Relaxed structures from a DFT study of a free-standing (011) film of 8 cation layers cut from polar orthorhombic (Pca21) HfO2; polar axis c, with 1 × (O replaced by N on the positive face and O replaced by F on the negative face) per 37 Å² cell

They can include metastable forms, forms that only their symmetry keeps from distorting, and reference structures, such as a clean host or a free molecule. Many lattices were held, and may come from another functional. Learned potentials proposed many of the starting structures, and made any amorphous part.

A film (1 F, 16 Hf, 1 N and 30 O atoms), relaxed in r2SCAN+rVV10:
48
Lattice="5.2247 0 0 0 7.1084 0 0 0 27.3" pbc="T T F"
O 4.087 1.694 7.02
O 1.383 1.79 7.036
O 0.963 5.268 7.269
Hf 0.23 0.102 7.382
O 3.62 4.5 7.508
Hf 0.028 3.362 7.585
Hf 2.751 1.655 8.635
O 3.945 6.932 8.726
Hf 2.451 5.359 8.877
N 1.319 0.132 9.039
O 1.601 3.399 9.192
O 4.421 2.727 9.329
O 3.849 5.113 10.525
Hf 5.044 7.02 10.618
O 1.264 5.377 10.834
O 3.268 0.997 10.89
Hf 0.163 3.578 10.896
O 0.681 1.577 11.446
O 3.981 3.352 12.383
Hf 2.792 5.211 12.395
Hf 2.453 1.728 12.551
O 4.567 6.339 12.638
O 1.398 3.633 12.661
O 1.945 6.868 13.201
O 3.851 1.554 14.146
Hf 5.048 3.401 14.267
Hf 0.17 7.083 14.325
O 1.226 1.832 14.442
O 3.285 4.571 14.428
O 0.669 5.102 14.957
O 3.986 6.857 15.893
Hf 2.776 1.649 15.977
Hf 2.418 5.253 16.096
O 1.38 0.039 16.222
O 4.52 2.829 16.257
O 1.892 3.304 16.758
O 3.807 5.105 17.703
Hf 5.051 6.916 17.701
O 3.333 1.018 17.937
O 1.203 5.36 18.011
Hf 0.09 3.492 18.091
O 0.679 1.493 18.48
Hf 2.394 1.684 19.535
O 3.856 3.263 19.54
Hf 2.686 5.127 19.465
F 4.618 6.216 19.68
O 1.411 3.559 19.809
O 2.256 6.945 20.28

A film (1 F, 16 Hf, 1 N and 30 O atoms), relaxed in r2SCAN+rVV10:
48
Lattice="5.2247 0 0 0 7.1084 0 0 0 27.3" pbc="T T F"
O 4.174 1.712 6.987
O 1.452 1.746 7.139
O 1.026 5.28 7.336
Hf 0.221 0.088 7.411
O 3.67 4.416 7.51
Hf 0.137 3.349 7.62
Hf 2.878 1.621 8.664
N 3.999 6.915 8.753
Hf 2.573 5.332 8.877
O 1.368 0.13 9.084
O 4.489 2.723 9.337
O 1.666 3.379 9.25
O 3.86 5.062 10.581
Hf 5.022 6.997 10.648
O 1.277 5.398 10.841
O 3.271 1.016 10.919
Hf 0.201 3.574 10.922
O 0.696 1.562 11.441
O 4.001 3.336 12.422
Hf 2.789 5.197 12.426
Hf 2.45 1.719 12.58
O 1.406 3.622 12.686
O 4.543 6.348 12.663
O 1.932 6.858 13.225
O 3.838 1.542 14.184
Hf 5.038 3.388 14.3
Hf 0.161 7.074 14.354
O 1.214 1.822 14.47
O 3.278 4.564 14.459
O 0.662 5.094 14.977
O 3.977 6.846 15.926
Hf 2.763 1.639 16.01
Hf 2.407 5.243 16.126
O 1.369 0.028 16.253
O 4.505 2.821 16.291
O 1.877 3.296 16.785
O 3.794 5.095 17.736
Hf 5.039 6.906 17.733
O 3.321 1.009 17.97
O 1.189 5.349 18.042
Hf 0.076 3.483 18.123
O 0.667 1.483 18.51
Hf 2.672 5.117 19.497
Hf 2.381 1.674 19.568
O 3.843 3.253 19.573
F 4.604 6.207 19.711
O 1.398 3.549 19.841
O 2.242 6.935 20.313

A film (1 F, 16 Hf, 1 N and 30 O atoms), relaxed in r2SCAN+rVV10:
48
Lattice="5.2247 0 0 0 7.1084 0 0 0 27.3" pbc="T T F"
O 1.614 1.584 7.038
O 4.174 4.663 7.022
O 4.345 1.614 7.067
O 1.429 5.177 7.342
Hf 0.346 7.002 7.422
Hf 0.345 3.243 7.49
Hf 3.031 4.962 8.614
Hf 2.946 1.474 8.653
N 4.056 6.783 8.74
O 1.337 0.169 9.117
O 4.291 3.146 9.099
O 1.657 3.239 9.148
O 3.829 5.077 10.618
Hf 5.07 6.934 10.64
O 3.367 1.16 10.791
Hf 0.187 3.556 10.864
O 1.212 5.328 10.882
O 0.719 1.572 11.347
O 4.031 3.342 12.396
Hf 2.76 5.182 12.401
Hf 2.47 1.713 12.508
O 1.423 3.573 12.647
O 4.485 6.416 12.647
O 1.898 6.883 13.124
O 3.826 1.556 14.149
Hf 5.046 3.387 14.266
Hf 0.154 7.09 14.318
O 1.213 1.818 14.433
O 3.28 4.567 14.43
O 0.675 5.107 14.909
O 3.975 6.852 15.889
Hf 2.758 1.646 15.971
Hf 2.405 5.247 16.091
O 1.368 0.03 16.219
O 4.505 2.824 16.259
O 1.871 3.303 16.744
O 3.791 5.101 17.701
Hf 5.036 6.913 17.698
O 3.319 1.015 17.935
O 1.185 5.353 18.006
Hf 0.073 3.487 18.09
O 0.666 1.488 18.476
Hf 2.38 1.679 19.533
O 3.84 3.259 19.539
Hf 2.669 5.122 19.461
F 4.601 6.213 19.676
O 1.396 3.554 19.805
O 2.238 6.939 20.278
